Relaxed structures from a DFT study of these cases:
- an O vacancy with added 2 H near the interface of amorphous HfO2 on amorphous InGaZnO4
- an O vacancy near the interface of amorphous HfO2 on amorphous InGaZnO4

They can include metastable forms and reference structures, such as a clean host or a free molecule. Learned potentials proposed many of the starting structures, and made any amorphous part.

A periodic cell (Ga20H2Hf40In20O159Zn20, charge +2), relaxed in r2SCAN:
261
Lattice="11 0 0 0 11 0 0 0 26.3517" pbc="T T T"
O 7.857 1.038 0.059
O 6.051 8.409 0.096
In 1.712 9.325 0.233
O 4.382 5.705 0.435
O 5.167 0.097 0.469
Ga 0.88 4.345 0.713
O 3.435 8.281 0.662
In 9.516 2.177 0.873
O 10.39 5.613 0.9
Zn 5.231 2.026 0.985
O 0.214 7.978 1.122
O 7.637 9.781 1.533
Zn 7.008 7.556 1.589
O 7.201 5.474 1.667
In 4.837 9.586 1.824
In 1.894 1.063 1.916
In 9.709 9.577 1.872
O 0.752 10.313 1.865
O 0.768 2.863 1.989
O 1.854 5.382 1.986
Zn 7.265 0.603 2.076
O 3.67 2.186 2.207
In 3.632 6.636 2.172
Ga 9.005 5.541 2.262
O 8.804 7.487 2.335
O 6.603 2.445 2.367
Ga 0.663 6.789 2.478
O 9.231 3.691 2.638
O 9.243 0.896 2.654
Zn 6.154 4.252 2.78
O 5.365 7.765 2.759
O 3.213 10.472 2.846
Zn 2.968 3.81 2.903
O 1.997 7.844 3.154
O 5.869 10.871 3.434
O 4.532 4.955 3.48
Ga 1.63 9.639 3.593
Zn 4.255 0.966 3.71
O 10.48 5.956 3.659
Zn 8.136 2.491 3.816
In 0.12 3.871 3.78
O 10.353 9.331 3.955
O 1.238 0.662 4.102
O 7.707 5.987 4.502
In 9.149 7.634 4.539
In 10.208 0.428 4.596
O 2.017 4.034 4.597
In 5.823 7.153 4.689
Ga 6.846 10.379 4.886
O 3.721 6.91 5.034
O 7.286 8.642 5.023
O 6.839 3.24 5.105
O 10.204 2.688 5.201
O 8.195 0.67 5.253
O 3.773 1.751 5.402
In 3.657 4.879 5.548
O 2.091 9.501 5.471
Ga 7.307 4.827 5.87
In 2.043 0.685 6.092
Zn 5.463 2.175 6.057
Ga 3.047 8.107 6.204
O 5.685 5.628 6.323
O 6.04 0.098 6.414
O 9.943 7.591 6.503
O 10.986 10.837 6.529
Zn 0.403 8.898 6.741
Ga 10.636 3.152 6.924
O 4.76 8.577 6.853
Ga 7.784 1.023 7.082
O 0.09 4.852 7.441
O 8.367 4.946 7.388
O 1.835 7.567 7.474
O 1.004 2.025 7.608
O 3.279 4.614 7.58
Ga 9.761 6.177 7.623
Ga 4.919 10.236 7.591
O 6.46 2.252 7.739
Zn 5.676 7.048 7.662
O 9.209 2.261 7.792
O 3.206 10.893 7.775
Zn 1.734 5.732 8.071
O 8.527 10.714 8.145
In 10.465 0.526 8.492
O 7.327 7.36 8.627
In 7.757 3.512 8.867
O 0.663 9.679 8.874
Zn 2.052 2.531 9.08
Ga 4.269 4.684 9.19
O 5.795 10.53 9.208
O 4.631 6.636 9.259
In 7.659 9.265 9.261
Ga 2.424 10.167 9.294
Zn 5.539 1.571 9.442
O 10.294 6.701 9.371
O 3.93 2.819 9.552
O 6.134 4.593 9.793
Ga 0.012 8.351 9.981
O 2.537 5.593 10.059
O 3.698 9.123 10.117
O 2.071 0.636 10.312
O 7.294 2.03 10.356
O 10.202 1.133 10.506
In 6.463 6.618 10.463
Ga 3.296 7.314 10.492
O 9.391 9.09 10.533
O 8.98 4.115 10.658
O 1.302 3.099 10.847
Ga 9.491 6.01 10.972
O 1.485 7.963 11.052
O 6.633 8.771 11.123
Ga 5.109 10.043 11.088
H 8.166 3.995 11.174
O 5.072 0.992 11.388
In 8.464 0.698 11.505
In 3.23 1.976 11.544
Ga 1.829 4.756 11.587
Zn 0.678 0.343 11.652
O 0.026 5.316 11.822
O 4.698 6.817 11.926
Zn 6.246 2.617 11.999
In 10.472 3.165 12.071
O 3.486 4.009 12.12
In 8.772 8.423 12.46
O 0.157 9.773 12.598
Ga 4.564 5.228 12.846
O 4.574 9.658 12.809
Ga 1.082 8.196 12.932
O 6.189 4.33 12.982
O 7.639 1.856 13.066
O 8.227 10.336 13.054
O 2.521 0.93 13.212
O 10.708 1.429 13.167
O 2.046 6.496 13.315
O 10.41 7.378 13.397
Zn 5.531 8.143 13.367
O 1.14 3.771 13.524
Zn 7.819 5.31 13.58
O 7.353 7.33 13.743
O 9.488 4.367 13.794
Zn 10.201 10.617 14.017
Hf 0.209 5.58 14.099
Zn 3.33 10.3 14.081
Hf 1.374 1.998 14.485
O 1.962 8.737 14.578
O 4.307 5.425 14.677
H 7.543 7.491 14.697
Hf 7.369 0.834 14.77
O 5.571 2.154 15.139
Hf 3.016 7.037 15.207
O 4.804 8.061 15.209
O 0.624 0.199 15.487
Hf 5.633 4.117 15.451
O 7.369 4.995 15.494
O 8.924 10.735 15.502
O 8.384 2.229 15.803
O 2.824 2.505 15.835
O 1.633 5.598 15.758
O 10.157 5.884 15.84
O 5.971 10.717 15.764
O 0.037 2.692 15.915
O 3.264 10.627 15.992
Hf 9.188 4.123 16.172
Hf 9.981 1.049 16.62
Hf 4.46 1.133 16.57
O 7.58 8.082 16.697
Hf 1.353 9.654 16.688
Hf 5.821 8.919 16.762
O 2.453 7.799 17.055
O 10.822 8.178 17.054
O 5.403 4.248 17.368
Hf 0.567 6.319 17.397
Hf 1.735 3.265 17.482
O 10.861 4.258 17.624
O 8.281 4.55 17.894
O 5.134 7.306 17.895
O 10.483 10.51 17.855
O 5.824 1.399 18.035
Hf 9.049 8.728 18.065
O 9.322 1.919 18.321
O 3.442 2.209 18.257
Hf 6.708 5.98 18.25
O 2.249 10.215 18.319
O 2.083 5.088 18.504
O 5.075 9.85 18.489
O 7.946 10.343 18.548
O 0.998 1.886 18.631
Hf 3.538 8.437 19.022
O 8.09 7.172 19.108
Hf 5.18 3.118 19.184
Hf 9.803 3.742 19.308
O 10.569 6.068 19.27
O 1.651 7.72 19.637
Hf 6.297 0.179 19.743
Hf 9.652 0.371 19.666
Hf 2.529 0.773 19.699
O 5.828 5.194 19.765
O 9.959 8.828 19.946
O 6.823 2.444 20.161
Hf 1.372 5.725 20.348
O 4.537 1.221 20.359
O 8.584 4.768 20.491
O 0.499 0.101 20.603
O 4.248 7.517 20.637
O 2.991 9.862 20.586
O 0.411 3.989 20.683
O 9.668 2.171 20.774
O 4.117 3.773 20.794
O 8.086 0.122 20.916
Hf 9.247 6.69 20.866
Hf 0.765 9.055 21.023
O 2.243 1.945 21.373
O 5.96 9.872 21.422
Hf 4.64 5.661 21.632
Hf 7.518 3.507 21.732
O 0.151 6.979 21.711
O 7.876 7.792 21.822
Hf 0.362 2.212 21.883
O 2.517 5.877 21.977
Hf 4.101 2.288 22.328
O 6.497 5.158 22.301
Hf 4.165 9.186 22.258
Hf 7.883 9.737 22.396
O 10.051 9.514 22.549
O 2.064 8.64 22.577
O 4.013 0.183 22.827
O 8.96 5.62 22.828
O 6.136 2.387 22.857
O 5.069 7.354 23.078
O 4.134 4.255 23.221
O 8.677 2.884 23.266
O 0.591 0.793 23.445
O 0.392 3.382 23.507
Hf 7.252 6.69 23.536
Hf 1.524 6.921 23.45
O 8.498 0.077 24.009
O 7.247 8.721 24.105
O 3.236 2.075 24.28
Hf 9.682 4.406 24.337
Hf 10.385 10.393 24.362
O 3.943 9.24 24.495
O 6.105 0.277 24.559
Hf 7.27 1.984 24.588
O 0.088 6.001 24.597
O 2.953 6.323 24.696
Hf 4.108 0.214 24.866
O 5.891 5.827 24.877
O 0.605 8.609 24.878
Hf 1.189 2.043 25.004
Hf 4.009 4.338 25.192
O 8.493 6.306 25.246
Hf 4.583 7.41 25.31
O 8.247 3.575 25.633
O 5.566 3.033 25.7
Hf 7.275 10.01 25.779
O 10.769 0.793 25.908
O 10.75 3.345 25.92
Hf 10.156 7.261 25.87
O 9.292 9.227 25.899
O 2.267 3.67 26.009
O 2.368 0.381 26.116
Zn 6.931 4.886 26.209

A periodic cell (Ga20H2Hf40In20O159Zn20, charge +2), relaxed in r2SCAN:
261
Lattice="11 0 0 0 11 0 0 0 26.3517" pbc="T T T"
O 7.871 1.05 0.058
O 6.046 8.416 0.098
In 1.708 9.326 0.245
O 4.375 5.712 0.432
O 5.169 0.097 0.471
Ga 0.859 4.341 0.715
O 3.429 8.28 0.663
In 9.532 2.162 0.891
O 10.374 5.607 0.887
Zn 5.214 2.031 0.986
O 0.2 7.971 1.126
O 7.63 9.785 1.53
Zn 6.971 7.517 1.582
O 7.179 5.45 1.655
In 4.829 9.579 1.825
In 1.876 1.052 1.919
In 9.69 9.555 1.87
O 0.729 10.307 1.865
O 0.729 2.842 1.981
O 1.833 5.371 1.99
Zn 7.247 0.601 2.067
O 3.648 2.171 2.206
Ga 8.986 5.522 2.232
In 3.616 6.62 2.178
O 8.771 7.464 2.316
O 6.589 2.434 2.359
Ga 0.643 6.779 2.484
O 9.21 3.679 2.636
O 9.22 0.895 2.674
Zn 6.149 4.236 2.798
O 5.341 7.751 2.77
O 3.195 10.459 2.844
Zn 2.944 3.8 2.891
O 1.98 7.836 3.143
O 5.845 10.863 3.419
O 4.512 4.915 3.47
Ga 1.613 9.628 3.589
Zn 4.233 0.957 3.715
O 10.45 5.94 3.651
Zn 8.118 2.461 3.815
In 0.085 3.849 3.786
O 10.308 9.298 3.945
O 1.212 0.618 4.113
O 7.649 5.961 4.509
In 9.092 7.605 4.518
In 10.172 0.388 4.599
O 1.982 3.991 4.583
In 5.763 7.13 4.714
Ga 6.814 10.353 4.871
O 3.655 6.814 5.003
O 7.242 8.614 5.014
O 6.804 3.202 5.087
O 10.186 2.637 5.199
O 8.162 0.623 5.274
O 3.731 1.739 5.405
O 2.048 9.441 5.466
In 3.631 4.786 5.554
Ga 7.257 4.783 5.864
In 2.012 0.636 6.1
Zn 5.427 2.141 6.071
Ga 2.978 8.015 6.164
O 5.629 5.561 6.322
O 5.965 0.065 6.379
O 9.889 7.536 6.483
O 10.94 10.766 6.518
Zn 0.359 8.828 6.726
O 4.718 8.475 6.776
Ga 10.616 3.054 6.934
Ga 7.716 0.964 7.098
O 0.056 4.766 7.423
O 8.315 4.914 7.385
O 1.776 7.466 7.44
Ga 4.862 10.136 7.524
O 0.97 1.929 7.639
O 3.233 4.493 7.586
Ga 9.753 6.097 7.562
O 6.432 2.228 7.74
Zn 5.556 6.951 7.683
O 9.169 2.185 7.785
O 3.146 10.786 7.755
Zn 1.713 5.63 8.055
O 8.431 10.618 8.155
In 10.375 0.42 8.46
O 7.186 7.256 8.704
In 7.778 3.499 8.89
O 0.57 9.575 8.86
O 5.747 10.363 9.12
Zn 1.984 2.323 9.182
O 4.457 6.466 9.221
Ga 4.147 4.547 9.251
O 10.257 6.645 9.326
In 7.568 9.166 9.302
Ga 2.347 10.036 9.263
Zn 5.48 1.425 9.427
O 3.893 2.693 9.569
O 6.073 4.535 9.993
Ga 10.916 8.297 10.014
O 3.607 8.916 9.986
O 2.39 5.421 10.128
O 7.127 2.054 10.287
O 2.103 0.47 10.352
O 10.013 0.92 10.457
In 6.214 6.606 10.481
Ga 3.123 7.164 10.527
O 9.27 8.908 10.611
O 8.881 4.066 10.674
Ga 9.61 5.75 10.818
O 1.276 2.803 10.954
Ga 4.92 9.856 11.035
O 1.379 7.933 11.094
O 6.462 8.659 11.162
O 5.07 0.682 11.28
In 8.192 0.715 11.365
H 8.331 6.505 11.51
Zn 0.582 0.574 11.56
In 3.386 1.827 11.574
Ga 1.726 4.438 11.639
Zn 6.855 3.442 11.687
O 10.991 5.227 11.905
O 4.535 6.763 11.894
O 3.525 3.909 12.135
In 9.954 3.215 12.391
O 0.059 9.859 12.585
In 8.965 8.756 12.678
O 4.246 9.441 12.725
O 7.99 2.214 12.896
Ga 4.481 5.223 12.88
Ga 1.101 8.313 12.974
O 7.886 10.522 13.001
O 6.279 4.676 13.077
O 10.885 1.566 13.189
O 2.688 1.01 13.349
Zn 5.591 8.264 13.318
O 2.05 6.681 13.434
O 10.434 7.448 13.411
O 1.236 3.942 13.573
Zn 7.851 5.679 13.809
O 7.465 7.638 13.828
O 9.446 4.576 13.975
Zn 10.511 10.831 14.097
Hf 0.282 5.702 14.164
Zn 3.392 10.336 14.152
Hf 1.522 2.173 14.477
Hf 7.463 1.012 14.623
O 4.279 5.496 14.706
O 1.908 8.886 14.674
H 7.597 7.855 14.796
O 5.698 2.302 15.05
Hf 3.057 7.159 15.235
O 4.851 8.181 15.178
O 9.047 10.932 15.337
Hf 5.675 4.25 15.448
O 0.779 0.358 15.556
O 8.472 2.377 15.739
O 7.359 5.234 15.687
O 6.13 10.879 15.699
O 1.691 5.699 15.82
O 2.951 2.655 15.852
O 0.137 2.816 15.903
O 10.223 6.016 15.918
O 3.454 10.69 16.062
Hf 9.242 4.259 16.23
Hf 4.571 1.275 16.522
Hf 10.054 1.19 16.604
O 7.646 8.318 16.58
Hf 5.85 9.077 16.725
Hf 1.369 9.733 16.72
O 2.512 7.892 17.092
O 10.88 8.268 17.094
O 5.392 4.253 17.361
Hf 1.797 3.349 17.501
Hf 0.642 6.417 17.464
O 10.908 4.33 17.651
O 5.22 7.382 17.824
O 10.491 10.596 17.802
O 5.862 1.452 18.036
O 8.315 4.575 17.952
Hf 9.066 8.798 18.042
Hf 6.716 6.007 18.208
O 9.349 1.99 18.302
O 3.476 2.26 18.27
O 2.278 10.27 18.342
O 2.132 5.146 18.549
O 5.136 9.889 18.517
O 1.029 1.947 18.611
O 7.979 10.416 18.553
O 8.113 7.221 19.033
Hf 3.578 8.498 19.018
Hf 5.205 3.165 19.199
Hf 9.839 3.796 19.325
O 10.592 6.11 19.294
Hf 9.667 0.424 19.646
O 1.665 7.759 19.625
Hf 2.562 0.832 19.691
O 5.841 5.233 19.736
Hf 6.324 0.224 19.76
O 9.977 8.887 19.931
O 6.851 2.485 20.173
O 4.566 1.266 20.368
Hf 1.391 5.769 20.386
O 8.609 4.815 20.506
O 0.514 0.144 20.587
O 4.271 7.545 20.618
O 3.024 9.902 20.587
O 0.443 4.028 20.709
O 9.695 2.212 20.76
O 4.136 3.814 20.805
O 8.117 0.16 20.922
Hf 9.256 6.738 20.852
Hf 0.78 9.102 21.013
O 2.263 1.977 21.381
O 5.979 9.915 21.431
Hf 4.651 5.701 21.632
Hf 7.541 3.549 21.739
O 0.156 7.023 21.717
O 7.877 7.821 21.807
Hf 0.38 2.236 21.889
O 2.537 5.934 22
Hf 4.119 2.324 22.341
O 6.502 5.192 22.293
Hf 4.175 9.224 22.261
Hf 7.898 9.765 22.39
O 10.064 9.537 22.546
O 2.072 8.686 22.572
O 4.027 0.215 22.835
O 8.962 5.644 22.832
O 6.157 2.423 22.867
O 5.07 7.383 23.075
O 8.713 2.892 23.248
O 4.137 4.283 23.225
O 0.6 0.81 23.445
O 0.411 3.4 23.516
Hf 7.258 6.715 23.541
Hf 1.522 6.974 23.468
O 8.508 0.106 24.005
O 7.259 8.747 24.1
O 3.249 2.103 24.295
Hf 9.685 4.425 24.335
Hf 10.392 10.409 24.363
O 3.949 9.261 24.495
O 6.111 0.299 24.566
Hf 7.304 1.987 24.573
O 0.09 6.02 24.594
O 2.942 6.347 24.704
Hf 4.113 0.232 24.876
O 5.892 5.854 24.874
O 0.611 8.623 24.878
Hf 1.191 2.055 25.008
Hf 3.991 4.348 25.195
O 8.49 6.33 25.244
Hf 4.58 7.423 25.309
O 8.233 3.597 25.598
O 5.559 3.066 25.721
Hf 7.273 10.021 25.783
O 10.779 0.795 25.911
O 10.734 3.342 25.916
Hf 10.148 7.269 25.866
O 9.295 9.242 25.895
O 2.252 3.68 26.018
O 2.368 0.384 26.119
Zn 6.871 4.843 26.207

A periodic cell (Ga20H2Hf40In20O159Zn20, charge +2), relaxed in r2SCAN:
261
Lattice="11 0 0 0 11 0 0 0 26.3517" pbc="T T T"
O 7.884 1.044 0.048
O 6.071 8.405 0.089
In 1.728 9.316 0.25
O 4.405 5.702 0.426
O 5.184 0.088 0.459
Ga 0.879 4.342 0.711
O 3.453 8.271 0.656
In 9.537 2.169 0.885
O 10.385 5.6 0.884
Zn 5.234 2.024 0.984
O 0.214 7.965 1.125
O 7.637 9.782 1.524
Zn 6.986 7.515 1.587
O 7.194 5.445 1.665
In 4.845 9.577 1.823
In 1.886 1.051 1.915
In 9.701 9.562 1.866
O 0.744 10.302 1.857
O 0.75 2.847 1.978
O 1.852 5.374 1.98
Zn 7.268 0.6 2.065
O 3.664 2.165 2.195
Ga 9.003 5.517 2.23
In 3.639 6.611 2.177
O 8.788 7.462 2.312
O 6.613 2.432 2.352
Ga 0.66 6.776 2.485
O 9.246 0.875 2.649
O 9.222 3.67 2.638
Zn 6.166 4.23 2.817
O 5.357 7.75 2.77
O 3.205 10.457 2.835
Zn 2.957 3.791 2.888
O 1.997 7.837 3.135
O 5.851 10.866 3.404
O 4.519 4.909 3.464
O 10.463 5.935 3.646
Ga 1.623 9.627 3.582
Zn 4.238 0.953 3.713
Zn 8.128 2.461 3.829
In 0.096 3.843 3.787
O 10.32 9.294 3.938
O 1.22 0.621 4.102
O 7.655 5.968 4.527
In 9.1 7.606 4.514
In 10.179 0.384 4.587
O 1.992 3.988 4.576
In 5.774 7.142 4.723
Ga 6.819 10.363 4.858
O 3.664 6.816 4.987
O 7.254 8.628 5.004
O 6.795 3.218 5.079
O 8.16 0.65 5.244
O 10.182 2.628 5.189
O 3.731 1.737 5.399
O 2.055 9.446 5.454
In 3.63 4.792 5.556
Ga 7.254 4.789 5.88
In 2.012 0.635 6.094
Zn 5.42 2.155 6.072
Ga 2.978 8.014 6.146
O 5.621 5.562 6.322
O 5.963 0.077 6.358
O 9.886 7.534 6.481
O 10.939 10.759 6.501
Zn 0.364 8.822 6.718
O 4.716 8.48 6.761
Ga 10.61 3.044 6.928
Ga 7.716 0.984 7.077
O 0.064 4.758 7.381
O 8.317 4.903 7.398
O 1.775 7.455 7.413
Ga 9.761 6.083 7.546
Ga 4.859 10.147 7.502
O 0.964 1.919 7.628
O 3.233 4.505 7.59
O 6.433 2.235 7.738
Zn 5.511 6.943 7.687
O 3.143 10.786 7.749
O 9.164 2.184 7.785
Zn 1.704 5.63 8.066
O 8.425 10.61 8.093
In 10.367 0.398 8.444
O 7.159 7.25 8.668
O 0.584 9.558 8.831
In 7.772 3.494 8.915
O 5.737 10.376 9.099
Zn 1.976 2.32 9.17
O 4.439 6.465 9.245
In 7.553 9.164 9.232
Ga 4.133 4.547 9.268
O 10.301 6.601 9.306
Ga 2.352 10.035 9.262
Zn 5.47 1.429 9.425
O 3.886 2.689 9.553
O 6.068 4.542 10.004
Ga 10.929 8.273 9.975
O 3.596 8.911 10.007
O 2.353 5.429 10.132
O 2.081 0.467 10.344
O 7.094 2.076 10.318
O 9.977 0.875 10.43
In 6.218 6.612 10.473
O 9.272 8.895 10.516
Ga 3.107 7.159 10.558
O 8.884 4.042 10.702
Ga 9.608 5.727 10.8
O 1.275 2.792 10.942
Ga 4.928 9.853 11.032
O 1.352 7.925 11.11
O 6.481 8.676 11.114
O 5.046 0.679 11.272
H 8.322 6.542 11.35
In 8.166 0.715 11.362
Zn 0.548 0.605 11.541
In 3.363 1.831 11.562
Ga 1.689 4.428 11.643
Zn 6.811 3.472 11.735
O 10.959 5.243 11.948
O 4.536 6.752 11.919
O 3.503 3.918 12.085
In 9.846 3.246 12.5
In 8.876 8.695 12.541
O 0.017 9.852 12.555
O 4.277 9.445 12.733
O 7.945 2.187 12.917
Ga 4.465 5.187 12.893
Ga 1.047 8.326 12.989
O 7.884 10.485 12.985
O 10.841 1.573 13.181
O 6.218 4.626 13.156
O 2.664 1.017 13.343
H 7.348 6.508 13.322
Zn 5.545 8.195 13.325
O 2.014 6.696 13.429
O 10.342 7.484 13.498
O 1.273 3.953 13.589
O 7.408 7.437 13.623
O 9.572 4.487 14.146
Zn 3.394 10.349 14.131
Zn 10.423 10.814 14.052
Hf 0.245 5.697 14.166
Hf 1.481 2.165 14.464
Hf 7.415 1.014 14.623
O 4.265 5.488 14.739
O 1.91 8.891 14.671
O 5.704 2.333 15.051
Hf 3.043 7.146 15.219
O 4.843 8.188 15.194
Hf 5.821 4.328 15.343
O 8.993 10.925 15.333
Zn 8.463 7.056 15.355
O 0.715 0.324 15.528
O 6.086 10.871 15.681
O 8.415 2.377 15.763
O 7.407 5.415 15.84
O 1.604 5.747 15.82
O 2.89 2.635 15.856
O 0.115 2.764 15.949
O 10.103 6.149 15.959
O 3.413 10.733 16.039
Hf 9.281 4.202 16.233
Hf 4.557 1.319 16.495
Hf 10.014 1.147 16.595
O 7.761 8.39 16.552
Hf 5.882 9.064 16.711
Hf 1.417 9.766 16.691
O 2.543 7.894 17.09
O 10.906 8.314 17.117
O 5.451 4.213 17.299
Hf 1.798 3.361 17.501
Hf 0.684 6.478 17.525
O 10.936 4.397 17.595
O 5.317 7.361 17.781
O 10.506 10.627 17.85
O 5.848 1.43 18.018
O 8.363 4.523 17.988
Hf 9.127 8.825 18.136
Hf 6.755 5.931 18.179
O 9.385 2.024 18.296
O 3.477 2.267 18.256
O 2.3 10.299 18.334
O 2.158 5.162 18.547
O 5.159 9.861 18.49
O 8.002 10.432 18.568
O 1.037 2.031 18.704
O 8.155 7.194 18.991
Hf 3.597 8.501 19.013
Hf 5.216 3.159 19.159
Hf 9.895 3.831 19.318
O 10.62 6.085 19.316
O 1.66 7.751 19.587
Hf 9.682 0.492 19.66
Hf 2.571 0.848 19.691
O 5.864 5.178 19.719
Hf 6.334 0.23 19.757
O 10.001 8.837 19.976
O 6.853 2.441 20.145
O 4.563 1.249 20.354
Hf 1.44 5.767 20.408
O 8.647 4.806 20.524
O 0.514 0.145 20.592
O 4.283 7.514 20.585
O 3.03 9.881 20.578
O 0.486 4.046 20.739
O 9.698 2.257 20.775
O 4.145 3.798 20.79
O 8.138 0.174 20.932
Hf 9.286 6.729 20.874
Hf 0.81 9.105 21.029
O 2.279 1.962 21.403
O 5.997 9.911 21.414
Hf 4.69 5.674 21.621
Hf 7.563 3.506 21.704
O 0.202 7.019 21.723
O 7.886 7.821 21.786
Hf 0.401 2.254 21.899
O 2.579 5.938 22.017
Hf 4.139 2.314 22.333
O 6.547 5.17 22.278
Hf 4.201 9.215 22.258
Hf 7.923 9.762 22.385
O 10.09 9.529 22.549
O 2.098 8.685 22.576
O 4.045 0.2 22.828
O 6.179 2.401 22.846
O 9.012 5.692 22.838
O 5.1 7.372 23.054
O 4.173 4.271 23.216
O 8.718 2.916 23.253
O 0.61 0.815 23.445
O 0.431 3.408 23.523
Hf 7.281 6.71 23.529
Hf 1.546 6.973 23.482
O 8.529 0.104 23.998
O 7.285 8.742 24.091
O 3.27 2.095 24.288
Hf 9.699 4.433 24.345
Hf 10.408 10.411 24.369
O 3.98 9.248 24.484
O 6.129 0.296 24.557
Hf 7.31 1.993 24.576
O 0.117 6.018 24.608
O 2.97 6.336 24.705
Hf 4.13 0.223 24.87
O 5.916 5.844 24.861
O 0.631 8.619 24.879
Hf 1.211 2.051 25.011
Hf 4.015 4.342 25.189
O 8.507 6.313 25.246
Hf 4.608 7.414 25.305
O 8.255 3.591 25.616
O 5.582 3.052 25.708
Hf 7.287 10.018 25.778
O 10.796 0.796 25.912
O 10.754 3.342 25.913
Hf 10.162 7.268 25.87
O 9.311 9.241 25.894
O 2.276 3.676 26.014
O 2.384 0.375 26.11
Zn 6.896 4.853 26.212
